Relaxed point defects in AgMg2InSe4 (Cm)

Each is one defect in a periodic cell, named by the atoms that it adds and removes. Nearby atoms may have rearranged, and its site needn't be the most stable one. Unless it was free, the lattice is the bulk crystal's, which may come from another functional.

In in place of one Mg atom (Ag12In13Mg23Se48, charge +1), relaxed in r2SCAN+rVV10:
96
Lattice="6.7393 0 -13.0415 3.3696 12.7131 -6.5207 15.4437 0 0.0581" pbc="T T T"
Se 20.062 10.591 -18.203
Se 15.814 10.59 -17.729
In 15.741 8.459 -16.15
In 23.381 10.592 -16.173
In 23.443 6.351 -16.126
Mg 19.421 6.354 -15.771
Mg 11.716 8.441 -15.802
Mg 19.43 10.58 -15.767
Se 18.114 4.24 -14.997
Se 10.386 6.355 -15.023
Se 18.117 8.474 -14.994
Se 10.377 10.59 -15.029
Se 13.86 4.242 -14.436
Se 21.58 6.364 -14.406
Se 13.864 8.472 -14.442
Se 21.585 10.595 -14.391
Ag 6.761 4.253 -13.059
Ag 6.767 8.471 -13.054
Ag 14.483 2.127 -13.029
Ag 14.49 6.355 -13.025
Ag 14.486 10.535 -12.986
Mg 17.83 0 -12.408
Mg 10.143 2.155 -12.434
Mg 17.844 4.244 -12.401
Mg 10.131 6.357 -12.423
Mg 17.85 8.472 -12.395
Mg 10.136 10.598 -12.382
Se 8.91 0 -11.772
Se 16.692 2.123 -11.682
Se 8.964 4.24 -11.714
Se 16.693 6.359 -11.684
Se 8.974 8.477 -11.719
Se 16.7 10.599 -11.686
Se 20.166 0.001 -11.195
Se 12.445 2.125 -11.208
Se 20.177 4.244 -11.188
Se 12.453 6.358 -11.214
Se 20.177 8.473 -11.188
Se 12.452 10.596 -11.195
In 12.433 0 -9.667
In 20.011 2.122 -9.653
In 12.372 4.254 -9.63
In 20.074 6.363 -9.605
In 12.363 8.467 -9.628
In 20.083 10.588 -9.616
In 8.392 0.001 -9.253
Mg 8.347 4.273 -9.282
Mg 16.051 6.359 -9.251
Mg 8.332 8.477 -9.278
Mg 16.045 10.59 -9.25
Mg 16.06 2.133 -9.246
Se 14.768 0 -8.465
Se 7.007 2.124 -8.509
Se 14.747 4.239 -8.473
Se 7.016 6.359 -8.502
Se 14.744 8.473 -8.476
Se 7.021 10.602 -8.5
Se 10.576 0 -7.864
Se 18.216 2.119 -7.87
Se 10.494 4.241 -7.921
Se 18.21 6.35 -7.885
Se 10.49 8.47 -7.915
Se 18.215 10.567 -7.897
Ag 3.387 0.001 -6.527
Ag 11.117 2.18 -6.465
Ag 3.397 4.244 -6.533
Ag 11.12 6.358 -6.504
Ag 3.391 8.461 -6.538
Ag 11.114 10.587 -6.508
Mg 14.495 0 -5.861
Mg 6.767 2.116 -5.861
Mg 14.481 4.242 -5.875
Mg 6.761 6.357 -5.902
Mg 14.475 8.471 -5.88
Mg 6.774 10.559 -5.914
Se 5.599 0.001 -5.198
Se 13.33 2.115 -5.165
Se 5.604 4.237 -5.198
Se 13.324 6.355 -5.163
Se 5.594 8.474 -5.193
Se 16.81 0.001 -4.657
Se 9.083 2.119 -4.675
Se 16.807 4.242 -4.667
Se 9.083 6.357 -4.694
Se 16.807 8.471 -4.666
In 8.997 0 -3.1
In 16.713 2.125 -3.096
In 8.993 4.246 -3.108
Mg 4.97 0 -2.757
Mg 4.962 4.237 -2.758
Mg 12.676 2.123 -2.73
Se 11.382 0 -1.956
Se 3.651 2.112 -1.979
Se 7.124 0 -1.387
Se 14.845 2.146 -1.376
Ag 15.381 0 -0.015

Mg in place of one In atom (Ag12In11Mg25Se48, charge -1), relaxed in r2SCAN+rVV10:
96
Lattice="6.7393 0 -13.0415 3.3696 12.7131 -6.5207 15.4437 0 0.0581" pbc="T T T"
Mg 21.205 12.712 -18.907
Se 20.064 10.589 -18.191
Se 15.812 10.614 -17.704
In 15.737 8.516 -16.179
In 23.468 6.355 -16.125
In 23.47 10.594 -16.121
Mg 15.777 12.71 -16.147
Mg 19.427 6.36 -15.76
Mg 11.735 8.48 -15.783
Mg 19.409 10.633 -15.746
Se 18.125 4.234 -14.988
Se 10.408 6.358 -15.02
Se 18.127 8.475 -14.995
Se 10.405 10.595 -15.027
Se 18.108 12.709 -14.993
Se 13.898 12.708 -14.497
Se 13.882 4.224 -14.433
Se 21.6 6.357 -14.404
Se 13.891 8.462 -14.425
Se 21.602 10.59 -14.406
Ag 6.767 4.234 -13.051
Ag 14.509 10.644 -13.075
Ag 14.451 2.117 -12.97
Ag 14.488 6.345 -13.02
Ag 6.776 8.479 -13.048
Mg 10.165 2.112 -12.387
Mg 17.846 4.232 -12.388
Mg 10.143 6.354 -12.412
Mg 17.85 8.479 -12.402
Mg 10.158 10.601 -12.424
Mg 17.852 12.711 -12.439
Se 8.951 -0.001 -11.732
Se 16.693 2.12 -11.669
Se 8.972 4.239 -11.711
Se 16.701 6.357 -11.677
Se 8.987 8.482 -11.709
Se 16.699 10.593 -11.68
Se 20.162 -0.001 -11.178
Se 12.442 2.096 -11.181
Se 20.174 4.238 -11.179
Se 12.459 6.353 -11.2
Se 20.177 8.476 -11.177
Se 12.482 10.591 -11.213
In 12.367 4.195 -9.658
In 20.099 2.117 -9.6
In 20.098 6.355 -9.605
In 12.367 8.474 -9.641
In 20.096 10.597 -9.601
Mg 8.395 0 -9.26
Mg 8.365 4.232 -9.263
Mg 8.351 8.478 -9.267
Mg 16.037 2.073 -9.224
Mg 16.058 6.348 -9.239
Mg 16.058 10.594 -9.25
Se 7.035 2.118 -8.507
Se 14.757 4.232 -8.474
Se 7.037 6.354 -8.499
Se 14.755 8.474 -8.467
Se 7.032 10.592 -8.492
Se 14.75 12.712 -8.467
Se 18.231 2.12 -7.885
Se 10.521 4.25 -7.904
Se 18.23 6.353 -7.884
Se 10.511 8.488 -7.912
Se 18.221 10.589 -7.888
Ag 11.142 2.064 -6.566
Ag 3.392 -0.001 -6.527
Ag 3.407 4.231 -6.528
Ag 11.12 6.368 -6.499
Ag 3.397 8.476 -6.529
Ag 11.083 10.596 -6.451
Mg 6.79 2.111 -5.903
Mg 14.481 4.229 -5.881
Mg 6.773 6.357 -5.891
Mg 14.477 8.477 -5.868
Mg 6.795 10.599 -5.867
Se 5.609 0 -5.185
Se 13.327 2.116 -5.163
Se 5.617 4.229 -5.188
Se 13.333 6.352 -5.156
Se 5.602 8.473 -5.189
Se 16.801 -0.001 -4.654
Se 9.116 2.121 -4.695
Se 16.808 4.236 -4.657
Se 9.089 6.358 -4.68
Se 16.804 8.473 -4.658
In 8.996 0 -3.124
In 16.728 2.114 -3.08
In 8.997 4.236 -3.122
Mg 4.982 -0.001 -2.739
Mg 12.688 2.115 -2.732
Mg 4.982 4.234 -2.746
Se 3.663 2.119 -1.971
Se 7.147 0 -1.386
Se 14.85 2.121 -1.37
Ag 0.006 0 -0.012

One Ag vacancy (Ag11In12Mg24Se48, charge -1), relaxed in r2SCAN+rVV10:
95
Lattice="6.7393 0 -13.0415 3.3696 12.7131 -6.5207 15.4437 0 0.0581" pbc="T T T"
Mg 21.303 12.712 -18.896
Se 20.074 10.608 -18.204
Se 23.67 12.711 -17.796
Se 15.781 10.6 -17.738
In 15.733 8.485 -16.16
In 23.473 10.649 -16.18
In 23.457 6.358 -16.133
Mg 19.447 6.354 -15.753
Mg 11.692 8.488 -15.81
Mg 19.443 10.602 -15.759
Se 18.137 4.23 -14.99
Se 10.4 6.36 -15.019
Se 18.122 8.479 -14.991
Se 10.396 10.607 -15.019
Se 18.109 12.711 -14.984
Se 13.878 4.231 -14.435
Se 21.606 6.32 -14.386
Se 13.863 8.479 -14.44
Se 21.621 10.589 -14.428
Ag 22.175 4.083 -13.103
Ag 14.477 2.114 -13
Ag 14.481 6.359 -13.025
Ag 22.182 8.466 -12.992
Ag 14.479 10.601 -13.017
Ag 6.743 12.711 -13.047
Mg 10.035 2.052 -12.397
Mg 17.865 4.229 -12.385
Mg 10.107 6.347 -12.418
Mg 17.854 8.483 -12.378
Mg 10.11 10.597 -12.426
Se 8.755 0 -11.819
Se 16.704 2.102 -11.683
Se 8.931 4.237 -11.733
Se 16.694 6.352 -11.682
Se 8.959 8.474 -11.705
Se 16.682 10.594 -11.662
Se 12.413 2.112 -11.217
Se 20.189 4.237 -11.185
Se 12.442 6.356 -11.205
Se 12.436 10.598 -11.207
Se 20.163 8.502 -11.144
In 20.104 2.061 -9.66
In 12.347 -0.001 -9.636
In 12.363 4.226 -9.639
In 20.086 6.352 -9.612
In 12.38 8.482 -9.632
In 20.032 10.619 -9.529
Mg 8.342 -0.001 -9.366
Mg 8.323 4.223 -9.289
Mg 8.325 8.486 -9.262
Mg 8.309 12.711 -9.257
Mg 16.073 2.108 -9.239
Mg 16.076 6.356 -9.232
Mg 16.157 10.599 -9.178
Se 7.027 2.105 -8.498
Se 14.752 4.231 -8.47
Se 7.029 6.351 -8.499
Se 14.766 8.48 -8.47
Se 7.018 10.589 -8.487
Se 14.759 12.712 -8.474
Se 10.479 0 -7.921
Se 18.251 2.119 -7.909
Se 10.493 4.233 -7.918
Se 18.235 6.389 -7.865
Se 10.507 8.481 -7.913
Se 18.246 10.858 -7.769
Ag 18.805 8.626 -6.584
Ag 11.111 2.111 -6.495
Ag 18.813 4.242 -6.472
Ag 11.111 6.354 -6.504
Ag 11.107 10.599 -6.479
Mg 6.741 2.115 -5.906
Mg 14.485 4.227 -5.857
Mg 6.737 6.366 -5.898
Mg 14.495 8.481 -5.864
Mg 6.664 10.661 -5.876
Mg 14.493 -0.001 -5.847
Se 5.587 -0.001 -5.177
Se 5.589 4.238 -5.185
Se 13.324 6.358 -5.161
Se 5.56 8.475 -5.213
Se 13.314 2.117 -5.14
Se 9.066 2.114 -4.686
Se 9.072 6.356 -4.685
Se 16.819 8.475 -4.664
Se 16.81 -0.001 -4.641
Se 16.795 4.209 -4.623
In 9.01 -0.001 -3.094
In 9.012 4.229 -3.112
In 16.664 2.09 -3.007
Mg 12.789 2.111 -2.656
Mg 4.956 4.225 -2.741
Se 3.65 2.122 -1.966
Se 7.124 -0.001 -1.391
Se 14.877 1.851 -1.248
